Relaxed structures from a DFT study of Cu(hfac)2 adsorbed on Cu(111)

They can include metastable forms and reference structures, such as a clean host or a free molecule. Learned potentials proposed many of the starting structures, and made any amorphous part.

A slab (C10Cu101F12H2O4), relaxed in rev-vdW-DF2 with the first 50 atoms held:
129
Lattice="12.7551 0 0 -6.3776 11.0463 0 0 0 25" pbc="T T F"
Cu 1.275 0.736 6
Cu 3.826 0.736 6
Cu 6.378 0.736 6
Cu 8.929 0.736 6
Cu 11.48 0.736 6
Cu 0 2.946 6
Cu 2.551 2.946 6
Cu 5.102 2.946 6
Cu 7.653 2.946 6
Cu 10.204 2.946 6
Cu -1.276 5.155 6
Cu 1.275 5.155 6
Cu 3.826 5.155 6
Cu 6.378 5.155 6
Cu 8.929 5.155 6
Cu -2.551 7.364 6
Cu 0 7.364 6
Cu 2.551 7.364 6
Cu 5.102 7.364 6
Cu 7.653 7.364 6
Cu -3.827 9.573 6
Cu -1.276 9.573 6
Cu 1.275 9.573 6
Cu 3.826 9.573 6
Cu 6.378 9.573 6
Cu 0 0 8.083
Cu 2.551 0 8.083
Cu 5.102 0 8.083
Cu 7.653 0 8.083
Cu 10.204 0 8.083
Cu -1.276 2.209 8.083
Cu 1.276 2.209 8.083
Cu 3.826 2.209 8.083
Cu 6.378 2.209 8.083
Cu 8.929 2.209 8.083
Cu -2.551 4.418 8.083
Cu 0 4.418 8.083
Cu 2.551 4.418 8.083
Cu 5.102 4.418 8.083
Cu 7.653 4.418 8.083
Cu -3.827 6.628 8.083
Cu -1.276 6.628 8.083
Cu 1.275 6.628 8.083
Cu 3.826 6.628 8.083
Cu 6.378 6.628 8.083
Cu -5.102 8.837 8.083
Cu -2.551 8.837 8.083
Cu 0 8.837 8.083
Cu 2.551 8.837 8.083
Cu 5.102 8.837 8.083
Cu 2.545 1.472 10.148
Cu 5.099 1.473 10.148
Cu 7.651 1.476 10.146
Cu 1.269 3.682 10.148
Cu 3.829 3.684 10.138
Cu 6.378 3.683 10.136
Cu 8.925 3.686 10.146
Cu -2.553 5.897 10.147
Cu -0.004 5.894 10.149
Cu 2.546 5.893 10.149
Cu -1.278 8.107 10.144
Cu 1.274 8.105 10.146
Cu -5.104 10.308 10.14
Cu -0.002 10.316 10.146
Cu 2.543 10.314 10.14
Cu 5.096 10.31 10.134
Cu -0.003 1.473 10.152
Cu 10.204 1.474 10.154
Cu -1.28 3.685 10.15
Cu 5.094 5.909 10.165
Cu 7.656 5.917 10.173
Cu -3.841 8.104 10.181
Cu 3.841 8.09 10.178
Cu 6.369 8.076 10.212
Cu -2.556 10.31 10.153
Cu 1.269 0.749 12.216
Cu 6.376 0.746 12.212
Cu 8.918 0.746 12.21
Cu 11.466 0.744 12.219
Cu 3.835 0.763 12.214
Cu 7.65 2.949 12.204
Cu 10.201 2.946 12.215
Cu -0.008 2.953 12.207
Cu 2.547 2.952 12.185
Cu 5.1 2.95 12.206
Cu 3.801 5.138 12.197
Cu 6.363 5.139 12.156
Cu 8.942 5.147 12.195
Cu -1.276 5.157 12.214
Cu 1.265 5.155 12.21
Cu -2.521 7.369 12.198
Cu -0.002 7.366 12.21
Cu 2.519 7.364 12.208
Cu -3.821 9.61 12.224
Cu -1.271 9.583 12.196
Cu 1.266 9.582 12.203
Cu 3.8 9.586 12.174
Cu 6.343 9.595 12.165
Cu 7.689 7.402 12.322
Cu 5.046 7.335 12.371
Cu -5.238 10.246 14.208
O 7.669 7.098 14.404
C 6.605 6.583 14.816
C 5.286 7.139 14.752
O 0.999 1.127 15.003
C 5.065 8.521 15.044
O 5.861 9.485 15.016
O -3.427 9.971 15.029
H 4.476 6.473 15.054
F -0.858 9.418 15.22
F 5.711 4.395 15.348
F 7.887 4.606 15.293
F 2.71 7.975 15.305
F 3.261 10.09 15.254
C 2.02 1.735 15.419
F 0.636 3.698 15.385
C -2.706 10.934 15.423
F 2.796 4.021 15.463
F 6.009 0.463 15.619
C 3.331 1.242 15.57
C 6.744 5.244 15.598
C 3.674 8.868 15.648
H 4.099 1.929 15.924
C 1.786 3.201 15.873
C -1.276 10.529 15.864
F 6.747 5.503 16.925
F 3.764 8.872 16.996
F 1.735 3.272 17.223
F -1.251 10.271 17.19

A slab (C10Cu101F12H2O4), relaxed in rev-vdW-DF2 with the first 50 atoms held:
129
Lattice="12.7551 0 0 -6.3776 11.0463 0 0 0 25" pbc="T T F"
Cu 1.275 0.736 6
Cu 3.826 0.736 6
Cu 6.378 0.736 6
Cu 8.929 0.736 6
Cu 11.48 0.736 6
Cu 0 2.946 6
Cu 2.551 2.946 6
Cu 5.102 2.946 6
Cu 7.653 2.946 6
Cu 10.204 2.946 6
Cu -1.276 5.155 6
Cu 1.275 5.155 6
Cu 3.826 5.155 6
Cu 6.378 5.155 6
Cu 8.929 5.155 6
Cu -2.551 7.364 6
Cu 0 7.364 6
Cu 2.551 7.364 6
Cu 5.102 7.364 6
Cu 7.653 7.364 6
Cu -3.827 9.573 6
Cu -1.276 9.573 6
Cu 1.275 9.573 6
Cu 3.826 9.573 6
Cu 6.378 9.573 6
Cu 0 0 8.083
Cu 2.551 0 8.083
Cu 5.102 0 8.083
Cu 7.653 0 8.083
Cu 10.204 0 8.083
Cu -1.276 2.209 8.083
Cu 1.276 2.209 8.083
Cu 3.826 2.209 8.083
Cu 6.378 2.209 8.083
Cu 8.929 2.209 8.083
Cu -2.551 4.418 8.083
Cu 0 4.418 8.083
Cu 2.551 4.418 8.083
Cu 5.102 4.418 8.083
Cu 7.653 4.418 8.083
Cu -3.827 6.628 8.083
Cu -1.276 6.628 8.083
Cu 1.275 6.628 8.083
Cu 3.826 6.628 8.083
Cu 6.378 6.628 8.083
Cu -5.102 8.837 8.083
Cu -2.551 8.837 8.083
Cu 0 8.837 8.083
Cu 2.551 8.837 8.083
Cu 5.102 8.837 8.083
Cu 0.001 1.473 10.144
Cu 2.553 1.475 10.147
Cu 7.65 1.472 10.15
Cu 10.2 1.474 10.147
Cu 1.274 3.679 10.149
Cu -0.006 5.884 10.13
Cu 2.554 5.878 10.124
Cu -3.832 8.106 10.146
Cu -1.286 8.107 10.137
Cu 1.271 8.119 10.149
Cu -5.098 10.317 10.139
Cu -2.55 10.318 10.146
Cu 5.104 1.472 10.152
Cu -1.276 3.684 10.158
Cu 3.828 3.683 10.153
Cu 6.374 3.684 10.151
Cu 8.927 3.682 10.154
Cu -2.55 5.892 10.159
Cu 5.096 5.907 10.185
Cu 7.653 5.889 10.151
Cu 3.837 8.106 10.158
Cu 6.369 8.1 10.166
Cu 0.014 10.301 10.186
Cu 2.543 10.294 10.194
Cu 5.093 10.31 10.158
Cu 2.542 7.322 12.111
Cu 3.824 0.744 12.217
Cu 6.371 0.747 12.221
Cu 1.28 0.751 12.213
Cu 8.922 0.764 12.212
Cu 11.483 0.762 12.206
Cu -0.001 2.944 12.213
Cu 2.546 2.94 12.214
Cu 5.097 2.945 12.218
Cu 7.649 2.95 12.216
Cu 10.202 2.952 12.218
Cu 1.259 5.136 12.201
Cu 3.815 5.136 12.226
Cu 6.385 5.144 12.221
Cu -1.283 5.152 12.228
Cu 8.926 5.154 12.22
Cu -2.57 7.368 12.211
Cu -0.061 7.357 12.152
Cu 7.67 7.363 12.209
Cu -3.825 9.583 12.213
Cu -1.304 9.581 12.208
Cu 3.827 9.622 12.23
Cu 6.419 9.608 12.178
Cu 5.14 7.339 12.269
Cu 1.256 9.57 12.334
O 4.259 8.399 13.91
Cu 1.274 6.775 14.086
O 1.476 8.975 14.391
O -0.159 6.005 15.224
O 2.777 6.034 15.2
C 4.31 8.658 15.162
F 6.14 7.161 15.442
F 6.574 9.303 15.4
C 1.991 9.441 15.462
F 7.023 0.336 15.623
F -1.775 3.67 15.566
F 4.685 4.102 15.569
C 5.671 8.368 15.817
C 3.299 9.246 15.925
C 0.09 5.065 16.033
C 2.562 5.086 16.014
C 1.009 10.269 16.313
C 1.335 4.564 16.445
C -1.188 4.38 16.571
C 3.861 4.47 16.581
F -0.111 9.56 16.568
H 3.537 9.555 16.94
F -2.079 5.291 17.001
H 1.348 3.739 17.151
F 5.629 8.411 17.161
F 4.516 5.386 17.332
F 3.647 3.382 17.35
F 1.531 10.669 17.492
F -0.947 3.519 17.584

A slab (C10Cu101F12H2O4), relaxed in rev-vdW-DF2 with the first 50 atoms held:
129
Lattice="12.7551 0 0 -6.3776 11.0463 0 0 0 25" pbc="T T F"
Cu 1.275 0.736 6
Cu 3.826 0.736 6
Cu 6.378 0.736 6
Cu 8.929 0.736 6
Cu 11.48 0.736 6
Cu 0 2.946 6
Cu 2.551 2.946 6
Cu 5.102 2.946 6
Cu 7.653 2.946 6
Cu 10.204 2.946 6
Cu -1.276 5.155 6
Cu 1.275 5.155 6
Cu 3.826 5.155 6
Cu 6.378 5.155 6
Cu 8.929 5.155 6
Cu -2.551 7.364 6
Cu 0 7.364 6
Cu 2.551 7.364 6
Cu 5.102 7.364 6
Cu 7.653 7.364 6
Cu -3.827 9.573 6
Cu -1.276 9.573 6
Cu 1.275 9.573 6
Cu 3.826 9.573 6
Cu 6.378 9.573 6
Cu 0 0 8.083
Cu 2.551 0 8.083
Cu 5.102 0 8.083
Cu 7.653 0 8.083
Cu 10.204 0 8.083
Cu -1.276 2.209 8.083
Cu 1.276 2.209 8.083
Cu 3.826 2.209 8.083
Cu 6.378 2.209 8.083
Cu 8.929 2.209 8.083
Cu -2.551 4.418 8.083
Cu 0 4.418 8.083
Cu 2.551 4.418 8.083
Cu 5.102 4.418 8.083
Cu 7.653 4.418 8.083
Cu -3.827 6.628 8.083
Cu -1.276 6.628 8.083
Cu 1.275 6.628 8.083
Cu 3.826 6.628 8.083
Cu 6.378 6.628 8.083
Cu -5.102 8.837 8.083
Cu -2.551 8.837 8.083
Cu 0 8.837 8.083
Cu 2.551 8.837 8.083
Cu 5.102 8.837 8.083
Cu 0.002 1.473 10.147
Cu 2.552 1.47 10.146
Cu 5.1 1.47 10.148
Cu 7.651 1.476 10.149
Cu 10.201 1.475 10.146
Cu 3.826 3.68 10.15
Cu -2.549 5.882 10.131
Cu 5.105 5.888 10.149
Cu 7.649 5.883 10.126
Cu -1.265 8.108 10.134
Cu 1.278 8.105 10.148
Cu 0 10.317 10.146
Cu 2.551 10.318 10.148
Cu -1.278 3.686 10.16
Cu 1.276 3.683 10.151
Cu 6.377 3.679 10.153
Cu 8.927 3.684 10.156
Cu -0.005 5.892 10.159
Cu 2.549 5.891 10.151
Cu -3.827 8.117 10.153
Cu 3.822 8.106 10.15
Cu 6.367 8.116 10.158
Cu -5.103 10.291 10.211
Cu -2.572 10.3 10.185
Cu 5.114 10.307 10.175
Cu 7.621 7.335 12.132
Cu -2.494 7.356 12.14
Cu 6.379 0.746 12.214
Cu 8.923 0.748 12.215
Cu 1.279 0.772 12.201
Cu 3.831 0.754 12.209
Cu 11.469 0.77 12.196
Cu 5.103 2.946 12.217
Cu 7.652 2.947 12.22
Cu -0.001 2.957 12.218
Cu 2.552 2.953 12.215
Cu 10.195 2.952 12.215
Cu 3.817 5.146 12.215
Cu 6.372 5.144 12.216
Cu -1.275 5.155 12.235
Cu 1.274 5.155 12.218
Cu 8.926 5.157 12.215
Cu 5.065 7.334 12.186
Cu 0.018 7.369 12.211
Cu 2.541 7.362 12.216
Cu -1.245 9.58 12.199
Cu 1.274 9.582 12.217
Cu 3.79 9.581 12.199
Cu -3.809 9.565 12.333
Cu 6.374 9.592 12.288
Cu -3.814 6.845 14.095
O 5.967 9.273 14.22
O -3.845 9.073 14.352
O -2.522 5.775 15.172
O 7.372 6.437 15.249
F -1.31 3.258 15.435
C -4.089 9.72 15.43
C 6.189 9.757 15.362
F -2.106 11.023 15.437
F 10.69 0.147 15.565
F 5.224 4.624 15.605
C 9.813 4.899 15.984
C 7.404 5.456 16.048
C -5.33 10.047 15.969
F 4.015 9.089 16.078
C 4.897 10.105 16.141
C -2.814 10.137 16.191
C 8.503 4.676 16.438
F -2.023 9.065 16.407
C -1.822 3.957 16.485
C 6.009 5.099 16.61
H -5.349 10.531 16.942
F -0.814 4.665 17.033
H 8.334 3.864 17.14
F 5.406 6.195 17.115
F 10.508 3.058 17.399
F 5.113 10.397 17.439
F -3.062 10.723 17.38
F 6.044 4.158 17.577

A slab (C10Cu101F12H2O4), relaxed in rev-vdW-DF2 with the first 50 atoms held:
129
Lattice="12.7551 0 0 -6.3776 11.0463 0 0 0 25" pbc="T T F"
Cu 1.275 0.736 6
Cu 3.826 0.736 6
Cu 6.378 0.736 6
Cu 8.929 0.736 6
Cu 11.48 0.736 6
Cu 0 2.946 6
Cu 2.551 2.946 6
Cu 5.102 2.946 6
Cu 7.653 2.946 6
Cu 10.204 2.946 6
Cu -1.276 5.155 6
Cu 1.275 5.155 6
Cu 3.826 5.155 6
Cu 6.378 5.155 6
Cu 8.929 5.155 6
Cu -2.551 7.364 6
Cu 0 7.364 6
Cu 2.551 7.364 6
Cu 5.102 7.364 6
Cu 7.653 7.364 6
Cu -3.827 9.573 6
Cu -1.276 9.573 6
Cu 1.275 9.573 6
Cu 3.826 9.573 6
Cu 6.378 9.573 6
Cu 0 0 8.083
Cu 2.551 0 8.083
Cu 5.102 0 8.083
Cu 7.653 0 8.083
Cu 10.204 0 8.083
Cu -1.276 2.209 8.083
Cu 1.276 2.209 8.083
Cu 3.826 2.209 8.083
Cu 6.378 2.209 8.083
Cu 8.929 2.209 8.083
Cu -2.551 4.418 8.083
Cu 0 4.418 8.083
Cu 2.551 4.418 8.083
Cu 5.102 4.418 8.083
Cu 7.653 4.418 8.083
Cu -3.827 6.628 8.083
Cu -1.276 6.628 8.083
Cu 1.275 6.628 8.083
Cu 3.826 6.628 8.083
Cu 6.378 6.628 8.083
Cu -5.102 8.837 8.083
Cu -2.551 8.837 8.083
Cu 0 8.837 8.083
Cu 2.551 8.837 8.083
Cu 5.102 8.837 8.083
Cu -1.278 3.685 10.15
Cu 1.274 3.684 10.148
Cu -2.545 5.894 10.145
Cu -0.005 5.896 10.148
Cu 2.534 5.897 10.132
Cu 5.097 5.891 10.124
Cu 7.664 5.894 10.129
Cu -1.275 8.105 10.149
Cu -2.55 10.312 10.149
Cu -0.001 10.312 10.144
Cu 2.547 10.307 10.145
Cu -0.001 1.472 10.151
Cu 2.548 1.47 10.151
Cu 5.099 1.494 10.186
Cu 7.652 1.487 10.175
Cu 10.203 1.473 10.152
Cu 3.837 3.67 10.162
Cu 6.379 3.664 10.186
Cu 8.914 3.677 10.175
Cu -3.827 8.104 10.153
Cu 1.277 8.1 10.158
Cu 3.824 8.097 10.157
Cu 6.374 8.1 10.153
Cu -5.104 10.309 10.151
Cu 5.1 10.307 10.152
Cu 3.776 5.174 12.143
Cu 6.405 5.2 12.13
Cu 1.266 0.73 12.216
Cu 3.811 0.725 12.211
Cu 6.368 0.707 12.202
Cu 8.941 0.708 12.197
Cu 11.483 0.729 12.217
Cu -0.003 2.944 12.218
Cu 2.52 2.94 12.198
Cu 10.235 2.94 12.2
Cu -1.274 5.16 12.215
Cu 1.256 5.156 12.207
Cu 8.953 5.194 12.184
Cu -2.545 7.377 12.216
Cu -0.005 7.367 12.218
Cu 2.539 7.368 12.236
Cu 5.098 7.362 12.227
Cu 7.658 7.382 12.221
Cu -3.832 9.577 12.216
Cu -1.28 9.572 12.213
Cu 1.271 9.569 12.215
Cu 3.828 9.568 12.211
Cu 6.372 9.573 12.217
Cu 5.085 2.949 12.328
Cu 7.651 2.926 12.284
Cu 5.097 5.66 14.109
O 8.068 3.197 14.219
O 5.131 3.446 14.343
O 3.811 6.733 15.181
O 6.672 6.065 15.259
F 3.312 1.6 15.447
C 7.836 2.702 15.355
C 5.361 2.799 15.426
F 9.741 1.295 15.498
F 2.618 9.262 15.462
F -3.939 7.885 15.617
C 6.593 2.434 15.959
C 4.232 7.601 16.001
C 9.122 2.33 16.132
F 9.98 3.369 16.15
C 6.64 7.043 16.062
C 4.077 2.437 16.2
F 3.347 3.549 16.439
C 5.541 7.82 16.457
C 3.111 8.539 16.506
C 8.036 7.402 16.622
H 6.6 1.945 16.93
F 2.091 7.827 17.025
F 8.644 6.306 17.121
H 5.709 8.626 17.166
F 4.31 1.827 17.379
F 8.892 1.95 17.405
F 3.527 9.418 17.443
F -4.756 8.338 17.594
